Relaxed structures from a DFT study of interstitial O at the Σ7 (321)[-111] symmetric tilt grain boundary in CsCl-type NiAl

They can include metastable forms and reference structures, such as a clean host or a free molecule. Learned potentials proposed many of the starting structures, and made any amorphous part.

A periodic cell (Al102Ni102O), relaxed in r2SCAN with the first 30 atoms held:
205
Lattice="8.267 -6.1864 0 6.6136 6.1864 0 0 0 26.4882" pbc="T T T"
Ni 4.889 -1.065 0.619
Ni 9.85 -1.065 0.619
Al 2.415 -1.02 0.623
Al 7.375 -1.02 0.623
Al 12.336 -1.02 0.623
Ni 6.543 5.121 0.619
Al 7.396 -4.945 1.087
Al 4.09 1.241 1.087
Al 9.05 1.241 1.087
Ni 1.607 1.285 1.193
Ni 6.567 1.285 1.193
Ni 11.527 1.285 1.193
Al 2.444 1.019 24.663
Al 7.404 1.019 24.663
Al 12.364 1.019 24.663
Ni 3.351 -1.249 24.97
Al 5.839 -1.201 24.968
Ni 8.311 -1.249 24.97
Al 10.8 -1.201 24.968
Ni 13.272 -1.249 24.97
Al 7.493 4.985 24.968
Ni 8.145 -5.233 25.117
Ni 4.839 0.953 25.117
Ni 9.799 0.953 25.117
Ni 6.596 -3.211 26.038
Al 9.125 -3.242 26.006
Al 5.818 2.944 26.006
Al 10.779 2.944 26.006
Ni 3.29 2.975 26.038
Ni 8.25 2.975 26.038
Ni 6.425 -2.786 2.058
Ni 11.391 -2.786 2.072
Al 3.99 -2.749 2.127
Al 8.956 -2.75 2.132
Al 5.647 3.436 2.137
Ni 8.082 3.4 2.062
Al 0.767 -0.512 2.794
Ni 3.263 -0.478 2.775
Al 5.727 -0.505 2.79
Ni 8.223 -0.472 2.766
Al 10.689 -0.511 2.794
Ni 13.183 -0.481 2.775
Ni 8.142 -4.526 3.517
Ni 4.838 1.666 3.53
Ni 9.8 1.665 3.515
Al 12.29 1.662 3.543
Al 2.371 1.661 3.555
Al 7.329 1.666 3.55
Ni 4.88 -2.305 4.332
Al 7.34 -2.299 4.294
Al 12.305 -2.3 4.325
Al 8.997 3.885 4.31
Ni 9.836 -2.307 4.353
Ni 6.537 3.877 4.358
Ni 1.577 -0.11 5.068
Al 4.052 -0.095 5.087
Ni 6.534 -0.092 5.06
Al 9.009 -0.091 5.067
Ni 11.494 -0.089 5.067
Al 13.969 -0.102 5.084
Ni 6.525 -4.078 5.833
Al 9.001 -4.098 5.83
Ni 8.18 2.117 5.849
Al 10.659 2.112 5.837
Ni 3.221 2.106 5.862
Al 5.694 2.102 5.858
Ni 3.234 -1.883 6.599
Al 5.709 -1.864 6.599
Ni 8.198 -1.891 6.563
Al 10.684 -1.865 6.619
Ni 4.889 4.314 6.63
Al 7.367 4.316 6.646
Al 2.369 0.316 7.342
Al 7.337 0.339 7.335
Al 12.292 0.341 7.348
Ni 9.805 0.353 7.337
Ni 8.141 -5.855 7.374
Ni 4.842 0.324 7.397
Al 7.353 -3.645 8.12
Ni 9.837 -3.649 8.124
Al 9.008 2.548 8.14
Ni 4.877 -3.585 8.162
Al 4.06 2.54 8.156
Ni 6.537 2.556 8.183
Ni 6.581 -1.453 8.849
Al 9.029 -1.44 8.833
Ni 11.545 -1.449 8.936
Al 4.079 -1.417 8.955
Ni 8.244 4.74 8.973
Al 5.746 4.775 8.963
Al 8.963 -5.442 9.605
Ni 3.124 0.737 9.59
Al 5.672 0.708 9.634
Ni 8.113 0.709 9.615
Al 10.629 0.768 9.566
Ni 13.063 0.787 9.607
Al 10.715 -3.193 10.413
Ni 8.225 -3.148 10.393
Al 7.428 3.009 10.445
Ni 9.881 3.013 10.424
Al 5.735 -3.065 10.48
Ni 4.959 3.045 10.454
Ni 9.822 -1.018 11.03
Al 7.386 -1.024 11.34
Al 12.332 -1.013 11.336
Al 2.519 -1.046 11.442
Ni 6.673 5.159 11.385
Al 7.38 -4.994 11.742
Ni 1.566 1.205 11.745
Al 4.089 1.159 11.716
Ni 11.5 1.251 11.709
Al 9.067 1.129 11.773
Ni 6.567 1.226 11.758
Ni 5.061 -0.963 11.972
Al 9.06 -2.843 12.694
Al 4.095 -2.964 12.775
Ni 6.657 -2.935 12.806
Ni 3.219 3.005 12.803
Ni 8.273 3.197 12.773
Al 5.786 3.278 12.762
O 12.052 -1.319 13.148
Ni 8.316 -5.054 13.888
Al 2.538 1.001 13.887
Al 7.508 1.048 13.902
Ni 5.03 1.108 13.883
Ni 9.998 1.133 13.939
Al 12.457 1.127 13.904
Al 7.489 4.991 14.268
Ni 3.343 -1.274 14.409
Al 5.834 -1.212 14.361
Al 10.758 -1.173 14.431
Ni 8.33 -1.247 14.494
Ni 13.391 -1.199 14.627
Ni 8.444 2.834 15.325
Al 9.252 -3.392 15.355
Ni 6.802 -3.338 15.356
Ni 3.468 2.76 15.38
Al 5.918 2.773 15.396
Al 10.884 2.803 15.423
Ni 1.699 0.515 16.037
Ni 6.653 0.505 16.05
Al 7.508 -5.604 16.086
Al 4.196 0.515 16.056
Ni 11.618 0.535 16.07
Al 9.145 0.551 16.084
Ni 6.734 4.57 16.746
Ni 10.052 -1.652 16.799
Al 2.586 -1.633 16.81
Ni 5.089 -1.635 16.805
Al 7.558 -1.627 16.84
Al 12.505 -1.647 16.847
Al 5.886 -3.852 17.6
Ni 8.357 -3.841 17.619
Al 2.572 2.311 17.596
Ni 5.039 2.31 17.637
Al 7.529 2.336 17.575
Ni 10.001 2.33 17.631
Al 0.908 0.112 18.348
Ni 3.391 0.104 18.332
Ni 8.345 0.125 18.344
Ni 13.304 0.123 18.347
Al 5.872 0.111 18.363
Al 10.827 0.11 18.366
Al 4.225 -2.086 19.127
Ni 6.706 -2.094 19.134
Al 9.187 -2.08 19.13
Ni 11.663 -2.102 19.128
Al 5.883 4.105 19.108
Ni 8.359 4.092 19.11
Al 7.512 -4.307 19.898
Ni 9.976 -4.294 19.87
Al 4.2 1.87 19.9
Ni 6.67 1.901 19.869
Al 9.161 1.881 19.899
Ni 11.634 1.893 19.88
Al 2.59 -0.333 20.603
Al 7.552 -0.327 20.611
Al 12.512 -0.333 20.609
Ni 5.084 -0.325 20.662
Ni 10.045 -0.318 20.663
Ni 6.738 5.867 20.652
Al 5.872 -2.541 21.411
Al 10.83 -2.542 21.407
Ni 5.047 3.608 21.442
Al 7.526 3.65 21.399
Ni 8.352 -2.576 21.453
Ni 10.01 3.608 21.456
Al 9.134 -4.778 22.222
Ni 6.613 -4.746 22.168
Ni 3.305 1.44 22.167
Al 5.827 1.411 22.221
Ni 8.265 1.447 22.163
Al 10.788 1.409 22.228
Ni 1.839 -0.768 22.852
Ni 6.799 -0.764 22.855
Ni 11.76 -0.769 22.853
Al 4.261 -0.71 22.889
Al 9.221 -0.708 22.889
Al 5.915 5.473 22.884
Al 7.48 -3.123 23.737
Ni 4.995 -3.024 23.666
Ni 9.955 -3.023 23.663
Al 4.174 3.065 23.733
Al 9.133 3.064 23.737
Ni 6.649 3.165 23.66

A slab (Al102Ni102O), relaxed in r2SCAN with the first 30 atoms held:
205
Lattice="8.267 -6.1864 0 6.6136 6.1864 0 0 0 38.38" pbc="T T F"
Al 2.469 1.008 17.353
Al 7.429 1.008 17.353
Al 12.389 1.008 17.353
Ni 3.372 -1.266 17.664
Ni 8.333 -1.266 17.664
Ni 13.293 -1.266 17.664
Al 5.861 -1.213 17.665
Al 10.822 -1.213 17.665
Al 7.515 4.973 17.665
Ni 8.164 -5.253 17.869
Ni 4.858 0.933 17.869
Ni 9.818 0.933 17.869
Al 9.157 -3.253 18.703
Ni 6.627 -3.219 18.742
Al 5.85 2.933 18.703
Al 10.81 2.933 18.703
Ni 3.32 2.967 18.742
Ni 8.281 2.967 18.742
Ni 4.914 -1.077 19.807
Ni 9.875 -1.077 19.807
Al 2.439 -1.022 19.806
Al 7.399 -1.022 19.806
Al 12.36 -1.022 19.806
Ni 6.568 5.109 19.807
Al 7.417 -4.951 20.29
Al 4.11 1.235 20.29
Al 9.071 1.235 20.29
Ni 1.628 1.28 20.394
Ni 6.588 1.28 20.394
Ni 11.548 1.28 20.394
O 11.153 -0.016 5.694
Al 12.53 0.863 6.429
Al 2.537 0.948 6.482
Al 7.414 0.959 6.499
Ni 9.777 1.019 6.573
Ni 8.306 -5.325 6.664
Ni 4.952 0.893 6.652
Al 10.855 -1.236 7.021
Al 5.86 -1.264 7.105
Al 7.555 4.907 7.122
Ni 3.398 -1.171 7.313
Ni 8.314 -1.184 7.318
Ni 13.382 -1.214 7.397
Al 9.176 -3.404 7.782
Ni 6.7 -3.465 7.897
Al 5.868 2.748 7.859
Ni 3.418 2.801 7.916
Ni 8.392 2.751 7.931
Al 10.832 2.771 7.859
Ni 6.659 0.534 8.796
Al 9.167 0.542 8.759
Al 14.14 0.526 8.812
Ni 1.72 0.569 8.774
Al 4.196 0.551 8.798
Ni 11.668 0.552 8.772
Ni 10.021 -1.679 9.394
Al 2.571 -1.678 9.489
Ni 5.056 -1.698 9.469
Al 7.519 -1.691 9.477
Al 12.489 -1.68 9.514
Ni 6.731 4.459 9.488
Al 5.895 -3.877 10.236
Ni 8.388 -3.871 10.224
Al 2.583 2.327 10.226
Al 7.548 2.294 10.241
Ni 5.075 2.303 10.286
Ni 10.048 2.297 10.258
Al 0.911 0.084 11.035
Ni 3.379 0.095 11.035
Al 5.864 0.078 11.044
Ni 8.347 0.075 11.012
Al 10.826 0.074 11.02
Ni 13.303 0.086 11.05
Al 4.225 -2.112 11.796
Ni 6.707 -2.13 11.767
Al 9.192 -2.113 11.776
Ni 11.665 -2.132 11.786
Al 5.883 4.072 11.809
Ni 8.355 4.056 11.769
Al 7.53 -4.322 12.546
Ni 10.001 -4.309 12.539
Al 9.178 1.851 12.55
Ni 11.65 1.869 12.538
Al 4.216 1.856 12.567
Ni 6.689 1.868 12.555
Al 2.587 -0.358 13.291
Al 7.554 -0.363 13.284
Al 12.507 -0.36 13.296
Ni 5.078 -0.337 13.341
Ni 10.04 -0.344 13.328
Ni 6.723 5.86 13.333
Al 5.884 -2.559 14.074
Ni 8.366 -2.601 14.12
Al 10.843 -2.56 14.083
Ni 5.058 3.584 14.137
Al 7.538 3.633 14.077
Ni 10.017 3.582 14.119
Ni 6.634 -4.758 14.83
Ni 3.329 1.423 14.847
Ni 8.285 1.426 14.829
Al 9.157 -4.793 14.892
Al 5.849 1.388 14.904
Al 10.809 1.389 14.892
Ni 1.854 -0.789 15.541
Ni 6.815 -0.794 15.538
Ni 11.775 -0.79 15.544
Al 4.275 -0.737 15.574
Al 9.237 -0.729 15.572
Al 5.931 5.462 15.576
Ni 5.028 -3.041 16.345
Ni 9.984 -3.039 16.347
Ni 6.68 3.151 16.344
Al 7.508 -3.149 16.426
Al 4.201 3.039 16.432
Al 9.162 3.036 16.425
Al 4.008 -2.751 21.327
Ni 6.446 -2.78 21.26
Al 8.968 -2.751 21.327
Ni 11.405 -2.78 21.26
Al 5.661 3.436 21.327
Ni 8.099 3.406 21.26
Al 0.785 -0.502 21.992
Ni 3.281 -0.479 21.967
Al 5.745 -0.502 21.992
Ni 8.241 -0.479 21.967
Al 10.705 -0.502 21.992
Ni 13.201 -0.479 21.967
Ni 8.153 -4.515 22.727
Ni 4.846 1.671 22.727
Ni 9.806 1.671 22.727
Al 2.381 1.669 22.752
Al 7.341 1.669 22.752
Al 12.301 1.669 22.751
Ni 4.89 -2.286 23.543
Al 7.353 -2.288 23.515
Ni 9.85 -2.286 23.543
Al 12.313 -2.288 23.515
Ni 6.543 3.9 23.543
Al 9.006 3.899 23.515
Ni 1.589 -0.087 24.285
Al 4.06 -0.08 24.293
Ni 6.549 -0.087 24.285
Al 9.02 -0.08 24.293
Ni 11.509 -0.087 24.285
Al 13.98 -0.08 24.293
Al 8.999 -4.068 25.035
Al 5.692 2.118 25.035
Al 10.653 2.118 25.035
Ni 6.522 -4.063 25.051
Ni 3.215 2.123 25.051
Ni 8.176 2.123 25.051
Ni 3.23 -1.849 25.814
Al 5.711 -1.846 25.831
Ni 8.19 -1.849 25.814
Al 10.671 -1.846 25.831
Ni 4.883 4.337 25.814
Al 7.364 4.34 25.831
Ni 8.175 -5.825 26.602
Al 2.395 0.36 26.587
Ni 4.868 0.362 26.602
Al 7.355 0.36 26.587
Ni 9.828 0.362 26.602
Al 12.315 0.36 26.587
Ni 4.844 -3.622 27.323
Al 7.335 -3.621 27.339
Ni 9.804 -3.622 27.323
Al 4.028 2.566 27.339
Ni 6.498 2.565 27.323
Al 8.988 2.566 27.339
Al 4.06 -1.401 28.135
Ni 6.552 -1.397 28.135
Al 9.02 -1.401 28.135
Ni 11.513 -1.397 28.134
Al 5.713 4.785 28.135
Ni 8.206 4.789 28.134
Al 9.003 -5.382 28.884
Ni 3.227 0.773 28.905
Al 5.696 0.805 28.884
Ni 8.187 0.773 28.905
Al 10.656 0.805 28.884
Ni 13.148 0.773 28.905
Al 5.676 -3.171 29.575
Ni 8.149 -3.156 29.597
Al 10.636 -3.171 29.575
Ni 4.842 3.03 29.597
Al 7.329 3.016 29.575
Ni 9.802 3.03 29.597
Ni 4.908 -0.939 30.437
Ni 9.868 -0.939 30.437
Ni 6.562 5.247 30.437
Al 2.398 -0.943 30.556
Al 7.358 -0.943 30.556
Al 12.318 -0.943 30.556
Ni 1.571 1.299 31.057
Ni 6.531 1.299 31.057
Ni 11.492 1.298 31.057
Al 7.364 -4.97 31.258
Al 4.057 1.216 31.258
Al 9.017 1.216 31.258
Ni 6.454 -2.83 31.721
Ni 11.414 -2.83 31.721
Ni 8.107 3.356 31.721
Al 4.02 -2.767 31.886
Al 8.98 -2.767 31.886
Al 5.673 3.419 31.886

A slab (Al102Ni102O), relaxed in r2SCAN with the first 30 atoms held:
205
Lattice="8.267 -6.1864 0 6.6136 6.1864 0 0 0 38.38" pbc="T T F"
Al 2.469 1.008 17.353
Al 7.429 1.008 17.353
Al 12.389 1.008 17.353
Ni 3.372 -1.266 17.664
Ni 8.333 -1.266 17.664
Ni 13.293 -1.266 17.664
Al 5.861 -1.213 17.665
Al 10.822 -1.213 17.665
Al 7.515 4.973 17.665
Ni 8.164 -5.253 17.869
Ni 4.858 0.933 17.869
Ni 9.818 0.933 17.869
Al 9.157 -3.253 18.703
Ni 6.627 -3.219 18.742
Al 5.85 2.933 18.703
Al 10.81 2.933 18.703
Ni 3.32 2.967 18.742
Ni 8.281 2.967 18.742
Ni 4.914 -1.077 19.807
Ni 9.875 -1.077 19.807
Al 2.439 -1.022 19.806
Al 7.399 -1.022 19.806
Al 12.36 -1.022 19.806
Ni 6.568 5.109 19.807
Al 7.417 -4.951 20.29
Al 4.11 1.235 20.29
Al 9.071 1.235 20.29
Ni 1.628 1.28 20.394
Ni 6.588 1.28 20.394
Ni 11.548 1.28 20.394
O 9.515 -4.267 5.955
Al 2.67 0.981 6.423
Ni 8.134 -5.472 6.506
Al 7.503 0.947 6.491
Al 12.393 0.936 6.496
Ni 5.031 0.873 6.663
Ni 9.922 0.895 6.669
Al 5.897 -1.28 7.097
Al 10.845 -1.239 7.134
Al 7.546 4.881 7.149
Ni 8.357 -1.162 7.335
Ni 13.31 -1.197 7.307
Ni 3.387 -1.138 7.312
Al 9.169 -3.428 7.56
Al 5.885 2.761 7.843
Al 10.833 2.787 7.824
Ni 6.725 -3.412 7.952
Ni 3.46 2.798 8.012
Ni 8.393 2.754 7.96
Al 14.136 0.543 8.743
Al 9.171 0.536 8.815
Ni 1.746 0.561 8.753
Al 4.215 0.559 8.804
Ni 6.681 0.55 8.786
Ni 11.634 0.571 8.799
Ni 10.005 -1.741 9.44
Al 2.567 -1.676 9.496
Ni 5.037 -1.681 9.461
Al 7.519 -1.68 9.484
Al 12.49 -1.66 9.507
Ni 6.715 4.483 9.486
Al 5.897 -3.868 10.233
Ni 8.402 -3.885 10.181
Al 2.589 2.296 10.241
Al 7.55 2.305 10.248
Ni 5.09 2.316 10.275
Ni 10.044 2.305 10.266
Al 0.911 0.087 11.016
Ni 3.395 0.07 11.045
Al 5.87 0.083 11.043
Ni 8.34 0.069 11.038
Al 10.823 0.069 11.033
Ni 13.308 0.091 11.014
Al 4.229 -2.117 11.802
Ni 6.707 -2.126 11.769
Al 9.185 -2.127 11.784
Ni 11.659 -2.134 11.78
Al 5.88 4.083 11.808
Ni 8.356 4.058 11.778
Al 7.533 -4.325 12.53
Ni 10 -4.321 12.536
Ni 6.685 1.88 12.548
Ni 11.657 1.871 12.536
Al 4.218 1.858 12.563
Al 9.179 1.853 12.557
Al 2.587 -0.36 13.294
Al 7.548 -0.361 13.293
Al 12.512 -0.356 13.284
Ni 5.07 -0.331 13.339
Ni 10.037 -0.345 13.331
Ni 6.732 5.861 13.331
Al 5.884 -2.556 14.073
Ni 8.364 -2.604 14.123
Al 10.842 -2.561 14.079
Ni 5.057 3.59 14.133
Al 7.537 3.633 14.082
Ni 10.015 3.583 14.126
Ni 6.636 -4.756 14.822
Ni 3.327 1.425 14.841
Ni 8.287 1.426 14.836
Al 9.157 -4.793 14.892
Al 5.848 1.391 14.9
Al 10.811 1.388 14.893
Ni 1.854 -0.788 15.544
Ni 6.814 -0.792 15.54
Ni 11.774 -0.792 15.537
Al 4.276 -0.732 15.576
Al 9.236 -0.732 15.572
Al 5.93 5.464 15.574
Ni 5.027 -3.039 16.343
Ni 9.985 -3.039 16.346
Ni 6.68 3.15 16.347
Al 7.508 -3.15 16.426
Al 4.201 3.038 16.43
Al 9.163 3.037 16.428
Al 4.009 -2.751 21.327
Ni 6.446 -2.78 21.26
Al 8.968 -2.751 21.327
Ni 11.406 -2.78 21.261
Al 5.662 3.436 21.327
Ni 8.1 3.406 21.261
Al 0.785 -0.502 21.992
Ni 3.281 -0.479 21.967
Al 5.745 -0.503 21.992
Ni 8.241 -0.479 21.967
Al 10.705 -0.502 21.992
Ni 13.202 -0.479 21.967
Ni 8.153 -4.516 22.727
Ni 4.846 1.671 22.727
Ni 9.806 1.671 22.727
Al 2.381 1.668 22.752
Al 7.341 1.668 22.752
Al 12.302 1.668 22.752
Ni 4.891 -2.287 23.544
Al 7.354 -2.288 23.516
Ni 9.851 -2.287 23.543
Al 12.314 -2.288 23.516
Ni 6.544 3.9 23.544
Al 9.007 3.899 23.516
Ni 1.589 -0.087 24.286
Al 4.061 -0.08 24.293
Ni 6.55 -0.088 24.286
Al 9.021 -0.08 24.293
Ni 11.51 -0.088 24.286
Al 13.981 -0.08 24.293
Al 9 -4.068 25.035
Al 5.693 2.118 25.035
Al 10.653 2.118 25.035
Ni 6.523 -4.063 25.052
Ni 3.216 2.123 25.052
Ni 8.176 2.123 25.052
Ni 3.231 -1.85 25.814
Al 5.711 -1.847 25.832
Ni 8.191 -1.849 25.814
Al 10.672 -1.847 25.832
Ni 4.884 4.337 25.815
Al 7.365 4.34 25.832
Ni 8.176 -5.825 26.602
Al 2.395 0.36 26.588
Ni 4.869 0.362 26.602
Al 7.356 0.36 26.588
Ni 9.829 0.362 26.602
Al 12.316 0.36 26.588
Ni 4.845 -3.622 27.324
Al 7.336 -3.621 27.34
Ni 9.805 -3.622 27.324
Al 4.029 2.565 27.34
Ni 6.498 2.565 27.324
Al 8.989 2.565 27.339
Al 4.061 -1.402 28.136
Ni 6.553 -1.397 28.135
Al 9.021 -1.401 28.136
Ni 11.513 -1.397 28.135
Al 5.714 4.785 28.136
Ni 8.207 4.789 28.135
Al 9.004 -5.382 28.884
Ni 3.228 0.773 28.906
Al 5.697 0.804 28.884
Ni 8.188 0.773 28.905
Al 10.657 0.804 28.884
Ni 13.148 0.773 28.905
Al 5.677 -3.171 29.576
Ni 8.15 -3.157 29.598
Al 10.637 -3.171 29.576
Ni 4.843 3.03 29.598
Al 7.33 3.016 29.576
Ni 9.803 3.03 29.598
Ni 4.909 -0.939 30.438
Ni 9.869 -0.939 30.438
Ni 6.562 5.247 30.438
Al 2.398 -0.943 30.557
Al 7.359 -0.943 30.557
Al 12.319 -0.943 30.557
Ni 1.572 1.298 31.058
Ni 6.532 1.298 31.058
Ni 11.492 1.298 31.058
Al 7.365 -4.97 31.259
Al 4.058 1.216 31.259
Al 9.018 1.216 31.259
Ni 6.455 -2.831 31.722
Ni 11.415 -2.831 31.722
Ni 8.108 3.356 31.722
Al 4.021 -2.768 31.887
Al 8.981 -2.768 31.887
Al 5.674 3.419 31.887

A slab (Al102Ni102O), relaxed in r2SCAN with the first 30 atoms held:
205
Lattice="8.267 -6.1864 0 6.6136 6.1864 0 0 0 38.38" pbc="T T F"
Al 2.469 1.008 17.353
Al 7.429 1.008 17.353
Al 12.389 1.008 17.353
Ni 3.372 -1.266 17.664
Ni 8.333 -1.266 17.664
Ni 13.293 -1.266 17.664
Al 5.861 -1.213 17.665
Al 10.822 -1.213 17.665
Al 7.515 4.973 17.665
Ni 8.164 -5.253 17.869
Ni 4.858 0.933 17.869
Ni 9.818 0.933 17.869
Al 9.157 -3.253 18.703
Ni 6.627 -3.219 18.742
Al 5.85 2.933 18.703
Al 10.81 2.933 18.703
Ni 3.32 2.967 18.742
Ni 8.281 2.967 18.742
Ni 4.914 -1.077 19.807
Ni 9.875 -1.077 19.807
Al 2.439 -1.022 19.806
Al 7.399 -1.022 19.806
Al 12.36 -1.022 19.806
Ni 6.568 5.109 19.807
Al 7.417 -4.951 20.29
Al 4.11 1.235 20.29
Al 9.071 1.235 20.29
Ni 1.628 1.28 20.394
Ni 6.588 1.28 20.394
Ni 11.548 1.28 20.394
Al 2.548 0.942 6.489
Al 7.509 0.942 6.489
Al 12.469 0.942 6.489
Ni 8.289 -5.304 6.648
Ni 4.982 0.882 6.648
Ni 9.943 0.882 6.648
Al 5.89 -1.258 7.115
Al 10.851 -1.259 7.115
Al 7.544 4.928 7.115
Ni 3.405 -1.18 7.313
Ni 8.365 -1.18 7.313
Ni 13.325 -1.18 7.313
Al 9.191 -3.423 7.821
Al 5.884 2.763 7.821
Al 10.845 2.763 7.821
Ni 6.742 -3.414 7.938
Ni 3.435 2.772 7.938
Ni 8.395 2.772 7.938
Al 4.21 0.539 8.792
Al 9.171 0.539 8.792
Al 14.131 0.539 8.792
Ni 1.722 0.552 8.776
Ni 6.682 0.552 8.777
Ni 11.642 0.552 8.776
Al 2.573 -1.678 9.489
Ni 5.061 -1.709 9.464
Al 7.533 -1.678 9.489
Ni 10.021 -1.709 9.464
Al 12.493 -1.678 9.489
Ni 6.715 4.477 9.464
Al 5.897 -3.881 10.235
Al 2.591 2.305 10.236
Al 7.551 2.305 10.236
Ni 8.392 -3.88 10.259
Ni 5.086 2.306 10.259
Ni 10.046 2.307 10.258
Al 0.909 0.079 11.032
Ni 3.386 0.08 11.032
Al 5.869 0.079 11.032
Ni 8.347 0.08 11.032
Al 10.829 0.079 11.032
Ni 13.307 0.08 11.032
Al 4.23 -2.115 11.799
Ni 6.706 -2.13 11.773
Al 9.19 -2.115 11.799
Ni 11.666 -2.13 11.773
Al 5.883 4.071 11.799
Ni 8.359 4.057 11.773
Ni 10 -4.317 12.545
Ni 6.694 1.87 12.544
Ni 11.654 1.87 12.545
Al 7.528 -4.331 12.555
Al 4.221 1.855 12.554
Al 9.182 1.855 12.554
Al 2.593 -0.361 13.291
Al 7.553 -0.361 13.291
Al 12.513 -0.361 13.291
Ni 5.081 -0.337 13.336
Ni 10.041 -0.337 13.336
Ni 6.734 5.849 13.336
Al 5.886 -2.558 14.079
Ni 8.365 -2.603 14.128
Al 10.846 -2.558 14.079
Ni 5.059 3.584 14.127
Al 7.539 3.628 14.079
Ni 10.019 3.584 14.128
Ni 6.635 -4.761 14.835
Ni 3.328 1.426 14.835
Ni 8.288 1.426 14.834
Al 9.157 -4.796 14.897
Al 5.85 1.39 14.897
Al 10.811 1.39 14.897
Ni 1.855 -0.791 15.54
Ni 6.815 -0.791 15.54
Ni 11.775 -0.791 15.54
Al 4.278 -0.73 15.575
Al 9.238 -0.73 15.575
Al 5.931 5.456 15.575
Ni 5.027 -3.039 16.347
Ni 9.987 -3.038 16.346
Ni 6.681 3.148 16.346
Al 7.509 -3.149 16.429
Al 4.202 3.037 16.428
Al 9.162 3.037 16.428
Al 4.009 -2.752 21.326
Ni 6.447 -2.782 21.263
Ni 11.406 -2.779 21.261
Al 8.97 -2.75 21.329
Al 5.662 3.437 21.325
Ni 8.1 3.408 21.257
Al 0.787 -0.501 21.991
Ni 3.282 -0.478 21.967
Al 5.747 -0.504 21.989
Ni 8.24 -0.479 21.97
Al 10.707 -0.503 21.995
Ni 13.203 -0.48 21.969
Ni 8.156 -4.516 22.726
Ni 4.85 1.67 22.716
Al 7.344 1.67 22.746
Ni 9.807 1.67 22.727
Al 2.384 1.671 22.754
Al 12.303 1.666 22.755
Ni 4.891 -2.286 23.54
Al 7.357 -2.293 23.518
Al 12.315 -2.291 23.516
Ni 6.546 3.901 23.536
Al 9.008 3.9 23.51
Ni 9.851 -2.289 23.551
Ni 1.595 -0.083 24.284
Al 4.066 -0.077 24.29
Ni 6.561 -0.089 24.274
Al 9.029 -0.082 24.295
Ni 11.516 -0.093 24.296
Al 13.985 -0.079 24.295
Al 9.005 -4.069 25.042
Al 5.694 2.117 25.024
Ni 8.177 2.123 25.043
Al 10.655 2.115 25.032
Ni 6.524 -4.068 25.057
Ni 3.222 2.121 25.059
Ni 8.196 -1.85 25.819
Al 10.677 -1.851 25.845
Ni 3.232 -1.846 25.804
Al 5.713 -1.846 25.822
Ni 4.884 4.336 25.809
Al 7.367 4.343 25.819
Ni 8.185 -5.826 26.608
Al 2.402 0.363 26.595
Ni 4.88 0.362 26.596
Al 7.364 0.365 26.581
Ni 9.84 0.358 26.61
Al 12.324 0.357 26.604
Ni 4.844 -3.62 27.313
Al 7.337 -3.624 27.34
Ni 9.799 -3.624 27.347
Al 4.03 2.564 27.342
Ni 6.498 2.569 27.302
Al 8.992 2.561 27.325
Al 4.056 -1.391 28.126
Ni 6.552 -1.387 28.104
Al 9.028 -1.401 28.14
Al 5.717 4.786 28.121
Ni 8.201 4.783 28.112
Ni 11.521 -1.399 28.167
Al 9.01 -5.384 28.907
Ni 3.211 0.786 28.947
Al 5.702 0.807 28.872
Ni 8.205 0.764 28.904
Al 10.67 0.794 28.895
Ni 13.183 0.777 28.939
Al 5.67 -3.172 29.545
Al 10.642 -3.186 29.592
Ni 8.134 -3.136 29.598
Ni 4.864 3.034 29.585
Al 7.341 3.005 29.554
Ni 9.809 3.018 29.57
Ni 4.907 -0.934 30.42
Ni 6.557 5.221 30.401
Al 2.407 -0.978 30.515
Ni 9.89 -0.972 30.478
Al 7.362 -0.939 30.529
Al 12.347 -0.927 30.568
Ni 6.557 1.297 31.043
Ni 1.666 1.225 31.104
Ni 11.504 1.309 31.065
Al 4.115 1.217 31.247
Al 9.032 1.214 31.252
Al 7.347 -4.986 31.352
Ni 6.354 -2.763 31.662
Ni 11.479 -2.808 31.703
Ni 8.114 3.352 31.704
Al 3.982 -2.766 31.884
Al 9.015 -2.762 31.904
Al 5.706 3.421 31.888
O 8.601 -4.391 32.497
